Relaxed point defects in TeSe2Mg3 (Cmcm)

Each is one defect in a periodic cell, named by the atoms that it adds and removes. Nearby atoms may have rearranged, and its site needn't be the most stable one. Unless it was free, the lattice is the bulk crystal's, which may come from another functional.

One Se vacancy (Mg36Se23Te12, charge +2), relaxed in r2SCAN+rVV10:
71
Lattice="-11.8752 0 0 -5.9376 -10.3115 0 0 0 13.07" pbc="T T T"
Se -5.934 -3.406 0.064
Te -7.858 -0.014 0.12
Te -4.011 -0.019 0.116
Mg -13.857 -5.798 1.464
Mg -9.887 -5.803 1.459
Mg -5.935 -5.836 1.454
Mg -8.187 -2.416 1.5
Mg -3.666 -2.413 1.505
Mg -11.876 -8.756 1.571
Mg -15.85 -9.064 1.691
Mg -7.892 -9.059 1.689
Mg -11.867 -2.282 1.655
Se -13.819 -7.986 3.266
Se -9.924 -7.996 3.268
Se -5.928 -7.993 3.264
Te -11.863 -4.644 3.264
Te -7.887 -4.585 3.264
Te -3.982 -4.582 3.262
Se -9.871 -1.151 3.266
Se -1.978 -1.144 3.26
Mg -15.848 -9.065 4.839
Mg -7.893 -9.058 4.839
Mg -11.866 -2.284 4.873
Mg -11.875 -8.756 4.96
Mg -8.188 -2.417 5.029
Mg -3.665 -2.415 5.021
Mg -13.858 -5.798 5.064
Mg -9.886 -5.802 5.071
Mg -5.934 -5.838 5.073
Te -7.857 -0.016 6.407
Te -4.008 -0.022 6.413
Se -15.826 -6.895 6.536
Se -7.918 -6.895 6.543
Se -5.936 -3.409 6.465
Te -11.877 -0.007 6.532
Se -11.876 -6.817 6.625
Se -13.811 -3.456 6.586
Se -9.939 -3.449 6.59
Mg -7.899 -4.499 8.038
Mg -3.977 -4.502 8.038
Mg -11.881 -4.48 8.135
Mg -13.868 -8.077 8.202
Mg -9.897 -8.077 8.203
Mg -5.948 -8.047 8.196
Mg -9.882 -1.202 8.243
Mg -5.944 -1.229 8.238
Mg -1.998 -1.208 8.246
Se -15.823 -9.214 9.795
Se -11.886 -9.219 9.8
Se -7.953 -9.217 9.799
Te -13.889 -5.71 9.798
Te -9.875 -5.701 9.8
Te -5.94 -5.683 9.801
Se -11.878 -2.292 9.798
Se -7.92 -2.303 9.798
Se -3.975 -2.302 9.799
Mg -13.867 -8.077 11.395
Mg -9.894 -8.077 11.396
Mg -5.946 -8.048 11.401
Mg -9.882 -1.205 11.353
Mg -5.944 -1.23 11.359
Mg -1.998 -1.21 11.351
Mg -11.881 -4.482 11.463
Mg -7.899 -4.499 11.561
Mg -3.975 -4.503 11.561
Se -11.875 -6.819 12.975
Se -13.81 -3.456 13.011
Se -9.94 -3.45 13.009
Se -15.825 -6.896 13.063
Se -7.919 -6.895 13.057
Te -11.875 -0.008 13.06

One Te vacancy (Mg36Se24Te11, charge -2), relaxed in r2SCAN+rVV10:
71
Lattice="-11.8752 0 0 -5.9376 -10.3115 0 0 0 13.07" pbc="T T T"
Te -13.97 -10.289 0.012
Se -13.849 -3.497 0.019
Se -9.895 -3.48 0.025
Se -5.947 -3.377 0.023
Mg -11.87 -1.981 1.345
Mg -16.322 -9.169 1.458
Mg -7.517 -9.143 1.497
Mg -13.833 -5.857 1.517
Mg -9.894 -5.845 1.504
Mg -5.937 -5.792 1.478
Mg -7.948 -2.266 1.647
Mg -11.865 -9.102 1.705
Mg -3.934 -2.267 1.663
Te -11.862 -4.598 3.235
Se -9.948 -1.065 3.174
Se -1.911 -1.077 3.173
Se -13.825 -7.985 3.279
Se -9.883 -8.003 3.257
Te -7.889 -4.615 3.261
Te -3.96 -4.618 3.267
Se -5.926 -1.113 3.277
Se -5.926 -7.861 3.389
Mg -15.821 -9.045 4.748
Mg -7.906 -9.055 4.76
Mg -11.866 -9.045 4.818
Mg -11.869 -2.228 4.766
Mg -7.923 -2.277 4.869
Mg -3.95 -2.283 4.874
Mg -13.826 -5.833 5.01
Mg -9.899 -5.837 5.004
Mg -5.927 -5.794 5.124
Se -9.872 -3.424 6.48
Se -5.943 -3.42 6.51
Se -2.006 -3.423 6.483
Te -11.87 0.001 6.534
Te -7.938 0.001 6.535
Te -3.934 0.001 6.531
Se -15.801 -6.889 6.583
Se -11.864 -6.892 6.557
Se -7.937 -6.888 6.587
Mg -11.883 -4.52 7.944
Mg -7.908 -4.475 8.061
Mg -3.982 -4.48 8.056
Mg -13.857 -8.031 8.192
Mg -9.883 -8.033 8.202
Mg -5.946 -1.267 8.249
Mg -5.942 -8.082 8.3
Mg -9.899 -1.255 8.307
Mg -1.985 -1.267 8.313
Se -11.879 -2.45 9.676
Se -11.883 -9.2 9.79
Te -13.858 -5.701 9.799
Te -9.914 -5.69 9.804
Te -5.947 -5.713 9.831
Se -7.927 -2.313 9.808
Se -3.981 -2.324 9.791
Se -15.904 -9.234 9.895
Se -7.864 -9.247 9.89
Mg -13.883 -8.047 11.403
Mg -9.869 -8.042 11.417
Mg -5.951 -1.211 11.362
Mg -11.875 -4.523 11.585
Mg -7.916 -4.466 11.563
Mg -3.978 -4.457 11.551
Mg -10.304 -1.162 11.574
Mg -1.505 -1.155 11.596
Mg -5.948 -8.331 11.72
Se -11.865 -6.936 13.044
Se -7.919 -6.831 13.038
Se -3.962 -6.819 13.048
Te -3.841 -0.02 13.053

One Te vacancy (Mg36Se24Te11, charge -1, atomic moments summing to 0.3 μB), relaxed in r2SCAN+rVV10:
71
Lattice="-11.8752 0 0 -5.9376 -10.3115 0 0 0 13.07" pbc="T T T"
Te -13.936 -10.3 0.007
Se -13.838 -3.425 0.013
Se -9.903 -3.425 0.017
Se -5.942 -3.404 0.017
Mg -16.229 -9.211 1.494
Mg -13.841 -5.866 1.518
Mg -9.893 -5.849 1.504
Mg -5.934 -5.809 1.476
Mg -11.873 -2.047 1.47
Mg -7.631 -9.165 1.559
Mg -11.867 -9.087 1.718
Mg -7.92 -2.269 1.659
Mg -3.953 -2.263 1.671
Te -11.864 -4.596 3.226
Se -9.927 -1.086 3.198
Se -1.934 -1.097 3.205
Se -13.835 -8.001 3.27
Se -9.874 -8.005 3.252
Se -5.933 -7.927 3.323
Te -7.901 -4.634 3.258
Te -3.946 -4.625 3.262
Se -5.929 -1.114 3.276
Mg -15.824 -9.062 4.759
Mg -7.91 -9.07 4.781
Mg -11.866 -9.046 4.826
Mg -11.871 -2.247 4.808
Mg -7.914 -2.283 4.871
Mg -3.957 -2.283 4.879
Mg -13.828 -5.835 5.017
Mg -9.902 -5.831 5.015
Mg -5.926 -5.809 5.091
Se -9.883 -3.419 6.499
Se -5.943 -3.43 6.51
Se -1.997 -3.421 6.502
Te -11.871 0 6.534
Te -7.93 0 6.533
Te -3.942 0.001 6.532
Se -15.813 -6.892 6.564
Se -11.866 -6.882 6.558
Se -7.926 -6.891 6.567
Mg -11.88 -4.503 7.975
Mg -7.909 -4.478 8.052
Mg -3.982 -4.48 8.05
Mg -13.852 -8.026 8.187
Mg -9.896 -8.032 8.195
Mg -5.94 -1.265 8.24
Mg -5.936 -8.065 8.257
Mg -9.9 -1.243 8.289
Mg -1.986 -1.248 8.301
Se -11.883 -2.386 9.743
Se -11.885 -9.198 9.791
Te -13.858 -5.681 9.805
Te -9.907 -5.684 9.807
Te -5.954 -5.716 9.839
Se -7.931 -2.303 9.813
Se -3.969 -2.313 9.799
Se -15.876 -9.218 9.862
Se -7.883 -9.222 9.867
Mg -5.942 -1.225 11.349
Mg -13.859 -8.047 11.394
Mg -9.893 -8.045 11.408
Mg -3.971 -4.452 11.549
Mg -10.192 -1.145 11.512
Mg -5.939 -8.265 11.595
Mg -11.873 -4.503 11.592
Mg -7.92 -4.46 11.562
Mg -1.605 -1.111 11.558
Se -11.869 -6.908 13.049
Se -7.908 -6.886 13.048
Se -3.973 -6.889 13.053
Te -3.875 -0.013 13.059

One Mg vacancy (Mg35Se24Te12, charge -1, atomic moments summing to 0.6 μB), loosely relaxed in r2SCAN+rVV10:
71
Lattice="-11.8752 0 0 -5.9376 -10.3115 0 0 0 13.07" pbc="T T T"
Te -13.809 -10.287 0.024
Te -9.938 -10.283 0.017
Te -5.933 -10.299 0.03
Se -9.877 -3.392 0.031
Se -5.933 -3.429 0.005
Se -1.994 -3.394 0.028
Mg -13.794 -5.926 1.496
Mg -9.945 -5.924 1.488
Mg -5.928 -5.825 1.485
Mg -11.858 -2.278 1.677
Mg -7.883 -2.252 1.683
Mg -3.953 -2.248 1.68
Mg -15.767 -9.054 1.758
Mg -7.971 -9.056 1.751
Se -13.913 -7.964 3.326
Se -9.812 -7.958 3.32
Se -5.928 -7.983 3.272
Te -7.932 -4.653 3.253
Te -11.859 -4.624 3.274
Te -3.917 -4.648 3.255
Se -5.915 -1.273 3.292
Se -9.873 -1.11 3.27
Se -1.958 -1.112 3.269
Mg -11.859 -9.214 4.339
Mg -15.822 -9.028 4.845
Mg -7.913 -9.032 4.841
Mg -11.866 -2.26 4.868
Mg -7.882 -2.298 4.871
Mg -3.977 -2.297 4.877
Mg -5.928 -5.821 5.039
Mg -13.851 -5.885 5.06
Mg -9.885 -5.884 5.06
Te -13.826 -10.299 6.502
Te -9.93 -10.288 6.494
Te -5.94 -10.302 6.532
Se -9.888 -3.414 6.505
Se -5.94 -3.448 6.547
Se -1.993 -3.413 6.502
Se -7.886 -6.873 6.59
Se -3.978 -6.872 6.592
Se -11.871 -6.845 6.585
Mg -11.879 -4.501 7.99
Mg -7.917 -4.491 8.021
Mg -3.968 -4.491 8.023
Mg -13.828 -8.037 8.185
Mg -9.932 -8.039 8.188
Mg -5.937 -8.041 8.215
Mg -9.885 -1.222 8.224
Mg -5.942 -1.227 8.22
Mg -2.009 -1.215 8.222
Se -15.831 -9.198 9.806
Se -11.898 -9.21 9.798
Se -7.953 -9.195 9.806
Te -13.883 -5.661 9.781
Te -9.882 -5.665 9.785
Te -5.95 -5.692 9.836
Se -11.888 -2.307 9.802
Se -7.918 -2.317 9.784
Se -3.97 -2.315 9.778
Mg -5.947 -8.054 11.403
Mg -13.812 -8.011 11.429
Mg -9.964 -8.016 11.427
Mg -9.858 -1.229 11.364
Mg -5.937 -1.25 11.355
Mg -2.027 -1.23 11.369
Mg -11.879 -4.471 11.588
Mg -7.929 -4.491 11.606
Mg -3.949 -4.495 11.604
Se -11.878 -6.76 12.937
Se -15.831 -6.896 13.047
Se -7.911 -6.891 13.051

One interstitial Se atom (Mg36Se25Te12, charge -2), relaxed in r2SCAN+rVV10:
73
Lattice="-11.8752 0 0 -5.9376 -10.3115 0 0 0 13.07" pbc="T T T"
Se -3.973 -6.862 0.008
Se -5.965 -3.398 0.002
Se -1.983 -3.38 0.034
Te -13.867 -10.285 0.064
Mg -9.741 -5.824 1.192
Mg -6.084 -5.814 1.295
Mg -13.843 -5.804 1.493
Mg -7.944 -9.612 1.641
Mg -11.849 -2.29 1.648
Mg -3.997 -2.284 1.64
Mg -7.92 -2.298 1.736
Mg -15.852 -9.031 1.857
Mg -11.864 -9.046 1.859
Se -7.944 -7.272 2.227
Te -11.81 -4.674 3.21
Te -3.965 -4.642 3.213
Se -5.963 -1.131 3.248
Se -13.848 -8.011 3.295
Se -1.968 -1.207 3.316
Se -9.88 -1.129 3.256
Te -7.879 -4.429 3.541
Se -10.286 -8.261 3.716
Se -5.52 -8.167 3.708
Mg -7.888 -8.881 4.632
Mg -9.888 -5.967 4.896
Mg -11.777 -2.294 4.86
Mg -4.056 -2.274 4.856
Mg -7.925 -2.143 4.926
Mg -15.63 -9.164 5.04
Mg -12.087 -9.178 5.045
Mg -5.864 -5.895 4.986
Mg -13.836 -5.839 5.002
Se -7.913 -6.88 6.524
Se -1.977 -3.432 6.488
Se -11.944 -6.86 6.625
Se -15.739 -6.845 6.638
Se -9.937 -3.369 6.563
Se -5.893 -3.384 6.568
Te -3.926 -0.065 6.601
Te -0.043 -0.048 6.576
Te -7.922 -0.055 6.763
Mg -7.928 -4.509 7.912
Mg -11.934 -4.493 7.962
Mg -3.902 -4.48 7.992
Mg -9.893 -8.022 8.114
Mg -5.938 -8.03 8.129
Mg -13.841 -7.923 8.255
Mg -10.05 -1.288 8.27
Mg -5.795 -1.291 8.284
Mg -1.982 -1.233 8.269
Te -9.996 -5.596 9.624
Te -5.865 -5.603 9.63
Se -7.932 -9.212 9.736
Se -15.852 -9.166 9.822
Se -11.894 -9.175 9.832
Se -7.93 -2.22 9.783
Te -13.864 -5.629 9.911
Se -11.913 -2.304 9.887
Se -3.939 -2.316 9.903
Mg -9.896 -7.975 11.273
Mg -5.955 -7.972 11.294
Mg -7.923 -4.313 11.318
Mg -13.87 -8.038 11.442
Mg -9.878 -1.174 11.376
Mg -5.988 -1.187 11.383
Mg -1.984 -1.167 11.39
Mg -11.863 -4.485 11.592
Mg -3.995 -4.492 11.606
Se -7.931 -6.602 12.273
Te -17.753 -10.254 13.048
Te -9.979 -10.262 13.036
Se -11.868 -6.874 13.062
Se -9.889 -3.391 13.057

One interstitial Se atom (Mg36Se25Te12, charge -1, atomic moments summing to 0.6 μB), loosely relaxed in r2SCAN+rVV10:
73
Lattice="-11.8752 0 0 -5.9376 -10.3115 0 0 0 13.07" pbc="T T T"
Te -9.89 -10.265 0.027
Te -5.949 -10.263 0.028
Se -11.857 -6.875 0.027
Se -3.974 -6.875 0.029
Se -9.88 -3.455 0.036
Se -5.968 -3.454 0.035
Se -1.985 -3.412 0.044
Te -13.855 -10.31 0.061
Se -7.916 -6.99 1.31
Mg -13.847 -5.812 1.473
Mg -10.013 -5.709 1.621
Mg -5.817 -5.71 1.634
Mg -11.866 -2.273 1.642
Mg -3.972 -2.273 1.638
Mg -7.911 -2.317 1.721
Mg -15.876 -9.057 1.789
Mg -11.828 -9.056 1.789
Mg -7.925 -9.375 1.93
Se -9.873 -1.118 3.25
Se -5.94 -1.113 3.244
Se -13.847 -8.01 3.271
Te -11.918 -4.613 3.329
Te -3.89 -4.61 3.315
Se -1.968 -1.208 3.35
Se -10 -8.091 3.525
Se -5.813 -8.09 3.532
Te -7.91 -4.523 3.507
Mg -15.776 -9.105 4.92
Mg -11.923 -9.104 4.916
Mg -11.77 -2.237 4.866
Mg -7.91 -2.197 4.931
Mg -4.055 -2.243 4.87
Mg -7.913 -9.058 4.961
Mg -13.849 -5.901 5.063
Mg -9.914 -5.856 5.082
Mg -5.902 -5.853 5.085
Se -9.923 -3.381 6.54
Se -5.922 -3.38 6.54
Se -1.989 -3.417 6.515
Te -13.853 -10.31 6.643
Se -15.783 -6.89 6.585
Se -11.918 -6.898 6.584
Se -7.913 -6.881 6.579
Te -11.854 -0.046 6.576
Te -3.984 -0.048 6.574
Mg -11.948 -4.46 7.984
Mg -7.927 -4.479 7.997
Mg -3.905 -4.457 7.99
Mg -9.872 -8.054 8.172
Mg -5.976 -8.059 8.187
Mg -13.858 -7.964 8.239
Mg -1.985 -1.27 8.241
Mg -9.956 -1.283 8.29
Mg -5.881 -1.285 8.293
Se -7.934 -9.338 9.625
Te -10.027 -5.606 9.595
Te -5.83 -5.606 9.6
Se -15.807 -9.209 9.809
Se -11.936 -9.215 9.82
Se -7.926 -2.254 9.827
Te -13.869 -5.656 9.904
Se -11.892 -2.31 9.885
Se -3.957 -2.313 9.893
Mg -10.077 -8.065 11.285
Mg -5.761 -8.055 11.303
Mg -7.924 -4.357 11.422
Mg -9.915 -1.205 11.431
Mg -5.928 -1.209 11.434
Mg -1.984 -1.152 11.356
Mg -13.86 -8.041 11.461
Mg -11.846 -4.498 11.587
Mg -4.007 -4.495 11.587
Se -7.922 -6.854 11.768

One interstitial Te atom (Mg36Se24Te13, charge -2), relaxed in r2SCAN+rVV10:
73
Lattice="-11.8752 0 0 -5.9376 -10.3115 0 0 0 13.07" pbc="T T T"
Se -1.987 -3.372 0.042
Te -13.869 -10.282 0.073
Mg -9.866 -5.731 1.075
Mg -5.929 -5.685 1.269
Mg -13.837 -5.798 1.489
Mg -7.952 -9.749 1.632
Mg -4.023 -2.29 1.641
Mg -11.839 -2.302 1.652
Mg -7.927 -2.295 1.755
Mg -15.857 -9.023 1.871
Mg -11.866 -9.045 1.864
Te -7.944 -7.209 2.234
Te -11.786 -4.693 3.206
Te -3.954 -4.645 3.223
Se -5.973 -1.129 3.247
Se -13.846 -8.01 3.303
Se -9.89 -1.126 3.254
Se -1.965 -1.257 3.35
Te -7.859 -4.351 3.624
Se -10.293 -8.34 3.745
Se -5.495 -8.19 3.755
Mg -7.874 -8.957 4.677
Mg -9.829 -6.022 4.828
Mg -11.755 -2.311 4.873
Mg -4.09 -2.276 4.868
Mg -5.874 -5.903 4.994
Mg -13.824 -5.848 5.009
Mg -7.943 -2.083 4.959
Mg -15.604 -9.166 5.072
Mg -12.119 -9.181 5.07
Se -7.91 -6.892 6.533
Se -13.85 -3.438 6.477
Se -11.934 -6.864 6.614
Se -15.733 -6.841 6.645
Se -9.941 -3.354 6.585
Se -5.88 -3.381 6.595
Te -3.928 -0.076 6.614
Te -0.039 -0.056 6.588
Te -7.919 -0.046 6.812
Mg -11.937 -4.491 7.949
Mg -7.931 -4.523 7.899
Mg -3.894 -4.474 7.996
Mg -9.889 -8.018 8.102
Mg -5.939 -8.03 8.13
Mg -13.83 -7.898 8.25
Mg -10.058 -1.303 8.281
Mg -5.782 -1.309 8.295
Mg -1.981 -1.243 8.271
Te -10.01 -5.588 9.61
Te -5.864 -5.6 9.626
Se -7.934 -9.226 9.722
Se -15.856 -9.159 9.826
Se -11.899 -9.176 9.828
Se -7.93 -2.219 9.791
Te -13.866 -5.62 9.905
Se -11.92 -2.298 9.894
Se -3.932 -2.316 9.913
Mg -9.911 -7.987 11.246
Mg -5.967 -7.975 11.286
Mg -7.927 -4.324 11.297
Mg -13.879 -8.043 11.428
Mg -9.872 -1.15 11.364
Mg -5.999 -1.172 11.374
Mg -1.984 -1.15 11.387
Mg -11.879 -4.467 11.566
Mg -3.99 -4.483 11.589
Se -7.959 -6.627 12.201
Te -17.739 -10.254 13.047
Te -10 -10.268 13.027
Se -11.909 -6.883 13.03
Se -9.893 -3.361 13.032
Se -15.825 -6.865 13.061
Se -5.973 -3.38 13.052

One interstitial Mg atom (Mg37Se24Te12, charge +2), loosely relaxed in r2SCAN+rVV10:
73
Lattice="-11.8752 0 0 -5.9376 -10.3115 0 0 0 13.07" pbc="T T T"
Se -7.915 -6.926 0.003
Te -13.853 -10.299 0.207
Mg -13.853 -5.772 1.407
Mg -9.896 -5.811 1.455
Mg -5.931 -5.817 1.455
Mg -7.902 -2.554 1.487
Mg -16.031 -8.926 1.584
Mg -11.681 -8.909 1.58
Mg -11.93 -2.324 1.621
Mg -3.89 -2.328 1.617
Mg -7.918 -9.131 1.691
Se -9.871 -8 3.265
Se -5.96 -8.001 3.265
Se -13.846 -7.904 3.268
Te -11.879 -4.663 3.267
Te -7.912 -4.691 3.267
Te -3.943 -4.666 3.265
Se -5.807 -1.253 3.256
Se -9.992 -1.223 3.269
Se -1.969 -1.146 3.263
Mg -7.896 -0.045 3.266
Mg -7.919 -9.132 4.838
Mg -16.03 -8.927 4.947
Mg -11.936 -2.324 4.911
Mg -3.897 -2.327 4.908
Mg -11.686 -8.895 4.952
Mg -7.922 -2.557 5.045
Mg -13.855 -5.769 5.126
Mg -9.897 -5.812 5.076
Mg -5.931 -5.817 5.075
Te -13.849 -10.3 6.32
Se -7.917 -6.925 6.527
Se -1.986 -3.437 6.544
Se -11.872 -6.863 6.601
Se -3.963 -6.876 6.588
Se -9.907 -3.452 6.565
Se -5.937 -3.462 6.559
Te -11.885 -0.033 6.564
Te -3.965 -0.034 6.555
Mg -7.924 -4.552 8.049
Mg -11.887 -4.486 8.082
Mg -3.964 -4.495 8.078
Mg -13.865 -8.085 8.206
Mg -9.877 -8.065 8.212
Mg -5.974 -8.062 8.213
Mg -9.892 -1.237 8.244
Mg -5.955 -1.242 8.243
Mg -1.992 -1.236 8.265
Se -15.81 -9.245 9.798
Se -11.926 -9.242 9.8
Se -7.931 -9.21 9.799
Te -13.864 -5.703 9.8
Te -9.899 -5.705 9.8
Te -5.958 -5.708 9.8
Se -11.888 -2.327 9.8
Se -7.926 -2.294 9.801
Se -3.968 -2.332 9.799
Mg -1.988 -1.24 11.334
Mg -13.862 -8.086 11.393
Mg -9.875 -8.065 11.386
Mg -5.97 -8.065 11.387
Mg -9.891 -1.24 11.357
Mg -5.954 -1.242 11.355
Mg -11.882 -4.489 11.52
Mg -3.96 -4.498 11.521
Mg -7.923 -4.554 11.55
Se -11.869 -6.867 13.003
Se -3.962 -6.877 13.012
Se -9.902 -3.452 13.039
Se -5.933 -3.465 13.035
Te -11.882 -0.035 13.037
Te -3.959 -0.035 13.038
Se -1.981 -3.44 13.057

Se in place of one Mg atom (Mg35Se25Te12, charge +2), relaxed in r2SCAN+rVV10:
72
Lattice="-11.8752 0 0 -5.9376 -10.3115 0 0 0 13.07" pbc="T T T"
Te -5.948 -10.299 0.009
Se -7.902 -6.871 0.02
Se -3.956 -6.866 0
Se -9.9 -3.424 0.009
Se -1.973 -3.414 0.002
Se -5.929 -3.516 0.143
Mg -13.801 -5.834 1.432
Mg -9.945 -5.843 1.442
Se -5.939 -5.675 1.612
Mg -15.822 -9.082 1.695
Mg -11.882 -9.089 1.702
Mg -7.935 -9.088 1.702
Mg -11.87 -2.268 1.654
Mg -7.981 -2.207 1.668
Mg -3.883 -2.204 1.664
Te -7.92 -4.641 3.215
Te -3.938 -4.635 3.205
Se -13.841 -7.997 3.261
Se -9.91 -8.003 3.266
Se -5.933 -7.952 3.272
Te -11.87 -4.642 3.279
Se -9.888 -1.112 3.265
Se -5.929 -1.125 3.258
Se -1.972 -1.113 3.271
Mg -15.779 -9.077 4.847
Mg -11.881 -9.109 4.824
Mg -7.975 -9.081 4.848
Mg -11.87 -2.269 4.872
Mg -7.876 -2.203 4.88
Mg -3.989 -2.208 4.881
Mg -13.804 -5.903 5.098
Mg -9.959 -5.91 5.102
Mg -5.944 -5.836 5.193
Se -9.865 -3.454 6.449
Te -5.941 -10.284 6.49
Se -5.943 -3.433 6.485
Se -2.014 -3.45 6.458
Te -9.912 -10.308 6.559
Se -15.824 -6.89 6.555
Se -11.879 -6.912 6.585
Se -7.937 -6.893 6.556
Te -7.923 0 6.557
Mg -11.885 -4.492 7.994
Mg -7.929 -4.479 8.032
Mg -3.962 -4.476 8.032
Mg -5.954 -8.059 8.234
Mg -13.912 -8.029 8.196
Mg -9.868 -8.025 8.194
Mg -5.948 -1.268 8.189
Mg -9.903 -1.222 8.226
Mg -1.989 -1.224 8.223
Se -11.899 -9.157 9.73
Se -11.882 -2.305 9.741
Se -15.854 -9.184 9.815
Se -7.936 -9.186 9.816
Te -13.873 -5.67 9.801
Te -9.907 -5.667 9.806
Te -5.946 -5.661 9.808
Se -7.905 -2.305 9.819
Se -3.996 -2.3 9.818
Mg -5.953 -1.011 11.21
Mg -13.815 -8.069 11.335
Mg -9.981 -8.074 11.318
Mg -1.973 -1.224 11.348
Mg -5.945 -8.038 11.399
Mg -9.922 -1.228 11.35
Mg -11.882 -4.471 11.557
Mg -7.942 -4.483 11.555
Mg -3.94 -4.478 11.553
Te -9.928 -10.307 13.031
Se -11.87 -6.913 13.019
Te -7.91 -0.006 13.042

Se in place of one Mg atom (Mg35Se25Te12, charge -2), loosely relaxed in r2SCAN+rVV10:
72
Lattice="-11.8752 0 0 -5.9376 -10.3115 0 0 0 13.07" pbc="T T T"
Te -9.852 -10.25 0.028
Se -11.891 -6.91 0.026
Se -13.771 -3.417 0.032
Se -9.946 -3.448 0.013
Se -8.119 -7.241 0.051
Te -7.927 -0.078 0.084
Se -6.69 -5.005 0.19
Mg -9.833 -5.856 1.533
Mg -13.905 -5.834 1.491
Mg -7.679 -2.592 1.543
Mg -11.798 -2.289 1.649
Mg -11.875 -9.114 1.74
Mg -15.863 -9.009 1.692
Mg -7.852 -9.122 1.82
Mg -3.741 -2.23 1.784
Te -3.978 -4.645 3.248
Se -5.923 -8.08 3.35
Se -13.855 -8.022 3.294
Se -9.911 -8.032 3.339
Te -11.879 -4.653 3.264
Se -9.879 -1.138 3.281
Se -5.904 -1.13 3.317
Se -1.906 -1.126 3.303
Te -8.004 -4.657 3.465
Mg -15.866 -9.143 4.816
Mg -11.896 -9.097 4.846
Mg -7.936 -2.242 4.813
Mg -7.877 -9.064 4.873
Mg -5.923 -5.892 4.886
Mg -11.787 -2.281 4.855
Mg -3.954 -2.341 4.886
Mg -13.9 -5.796 5.007
Mg -9.948 -5.821 5.102
Se -15.84 -6.901 6.538
Se -5.937 -3.43 6.525
Se -1.98 -3.426 6.53
Te -3.957 -0.005 6.513
Se -11.91 -6.887 6.572
Se -7.921 -6.909 6.593
Se -9.952 -3.403 6.622
Te -11.884 -0.037 6.592
Te -7.933 -0.017 6.562
Mg -7.914 -4.512 7.955
Mg -3.958 -4.495 8.017
Mg -11.934 -4.47 8.057
Mg -9.845 -8.067 8.185
Mg -5.946 -8.064 8.246
Mg -13.934 -8.018 8.206
Mg -5.897 -1.282 8.173
Mg -9.933 -1.221 8.295
Mg -1.995 -1.228 8.264
Se -3.942 -2.277 9.739
Se -15.851 -9.205 9.814
Se -11.896 -9.154 9.784
Se -7.934 -9.201 9.799
Te -13.879 -5.663 9.821
Te -9.932 -5.695 9.779
Te -5.949 -5.67 9.755
Se -7.911 -2.262 9.811
Se -11.891 -2.317 9.853
Mg -8.088 -4.364 11.345
Mg -5.926 -1.018 11.264
Mg -9.946 -8.04 11.399
Mg -9.912 -1.211 11.421
Mg -2.004 -1.245 11.39
Mg -13.842 -8.076 11.463
Mg -5.941 -7.93 11.545
Mg -11.891 -4.525 11.632
Mg -4.026 -4.598 11.731
Se -15.668 -6.995 12.963
Se -5.446 -2.814 13.035
Te -11.868 -0.01 13.062

Se in place of one Mg atom (Mg35Se25Te12, charge -4), relaxed in r2SCAN+rVV10:
72
Lattice="-11.8752 0 0 -5.9376 -10.3115 0 0 0 13.07" pbc="T T T"
Se -15.776 -6.895 0.043
Se -7.947 -6.876 0.049
Se -5.938 -3.459 0.027
Te -5.933 -10.258 0.118
Se -11.918 -8.292 1.517
Mg -13.547 -6.37 1.519
Mg -10.221 -6.423 1.501
Mg -5.929 -5.826 1.537
Mg -11.87 -2.364 1.647
Mg -7.91 -2.265 1.635
Mg -3.967 -2.253 1.631
Mg -15.726 -9.111 1.822
Mg -7.987 -9.115 1.809
Te -7.952 -4.657 3.247
Te -3.891 -4.662 3.239
Se -5.927 -8.044 3.286
Te -11.855 -4.744 3.256
Se -5.926 -1.368 3.321
Se -9.909 -1.178 3.296
Se -1.941 -1.176 3.3
Se -9.545 -8.045 3.649
Se -14.212 -8.034 3.702
Mg -11.882 -9.181 3.802
Mg -11.863 -2.331 4.853
Mg -7.906 -2.309 4.868
Mg -3.95 -2.309 4.865
Mg -15.991 -9.132 5.009
Mg -7.76 -9.114 4.996
Mg -5.922 -5.819 4.984
Mg -13.9 -5.854 5.106
Mg -9.834 -5.863 5.091
Se -9.893 -3.415 6.5
Se -1.989 -3.418 6.5
Te -4.002 -0.01 6.543
Se -11.872 -6.805 6.603
Se -7.808 -6.847 6.647
Se -5.935 -3.451 6.57
Te -7.885 -0.023 6.565
Se -4.059 -6.846 6.678
Te -11.882 -0.081 6.654
Mg -11.879 -4.533 7.972
Mg -7.857 -4.491 8.04
Mg -4.026 -4.496 8.054
Mg -13.836 -8.017 8.175
Mg -9.931 -8.011 8.158
Mg -5.939 -7.986 8.287
Mg -9.757 -1.197 8.269
Mg -5.942 -1.206 8.264
Mg -2.139 -1.187 8.259
Te -13.936 -5.594 9.691
Te -9.814 -5.594 9.671
Se -11.891 -2.155 9.734
Se -15.848 -9.158 9.82
Se -11.891 -9.169 9.775
Se -7.935 -9.141 9.803
Se -7.887 -2.331 9.823
Se -4.001 -2.32 9.813
Te -5.951 -5.659 9.975
Mg -9.977 -7.963 11.411
Mg -11.877 -4.108 11.381
Mg -9.901 -1.197 11.415
Mg -5.937 -1.191 11.442
Mg -1.977 -1.19 11.416
Mg -5.931 -8.06 11.48
Mg -13.731 -7.967 11.461
Mg -7.992 -4.505 11.664
Mg -3.897 -4.519 11.664
Se -11.846 -6.331 12.36
Te -7.99 -0.036 12.983
Te -3.883 -0.012 12.976
Se -9.907 -3.335 13.064
Se -1.993 -3.345 13.067
